Relaxed crystal structures

YBi12O20 (I23), relaxed in r2SCAN:
{"group": "I23", "cell": {"a": 10.213}, "sites": [["Y", "2a", 0, 0, 0], ["Bi", "24f", 0.0043, 0.1742, 0.3176], ["O", "8c", 0.1683, 0.1683, 0.1683], ["O", "8c", 0.3768, 0.3768, 0.3768], ["O", "24f", 0.0144, 0.3653, 0.7458]]}

Y2BiO2 (I4/mmm), relaxed in r2SCAN:
{"group": "I4/mmm", "cell": {"a": 3.869, "c": 13.491}, "sites": [["Y", "4e", 0, 0, 0.3314], ["Bi", "2a", 0, 0, 0], ["O", "4d", 0, 0.5, 0.25]]}

YPtBi (F-43m), relaxed in PBEsol:
{"group": "F-43m", "cell": {"a": 6.65}, "sites": [["Y", "4a", 0, 0, 0], ["Pt", "4c", 0.25, 0.25, 0.25], ["Bi", "4b", 0.5, 0.5, 0.5]]}

YPd12Bi3 (P4/mmm), relaxed in r2SCAN:
{"group": "P4/mmm", "cell": {"a": 4.11, "c": 16.306}, "sites": [["Y", "1a", 0, 0, 0], ["Pd", "1c", 0.5, 0.5, 0], ["Pd", "1d", 0.5, 0.5, 0.5], ["Pd", "2h", 0.5, 0.5, 0.2533], ["Pd", "4i", 0, 0.5, 0.1255], ["Pd", "4i", 0, 0.5, 0.3751], ["Bi", "1b", 0, 0, 0.5], ["Bi", "2g", 0, 0, 0.2483]]}

Y3CBi (Cmmm), relaxed in r2SCAN:
{"group": "Cmmm", "cell": {"a": 6.846, "b": 14.604, "c": 4.866}, "sites": [["Y", "4e", 0.25, 0.25, 0], ["Y", "4g", 0.2371, 0, 0], ["Y", "4j", 0, 0.1299, 0.5], ["C", "4i", 0, 0.128, 0], ["Bi", "4j", 0, 0.3638, 0.5]]}

Y3CBi (Pm-3m), relaxed in r2SCAN:
{"group": "Pm-3m", "cell": {"a": 4.916}, "sites": [["Bi", "1a", 0, 0, 0], ["C", "1b", 0.5, 0.5, 0.5], ["Y", "3c", 0, 0.5, 0.5]]}
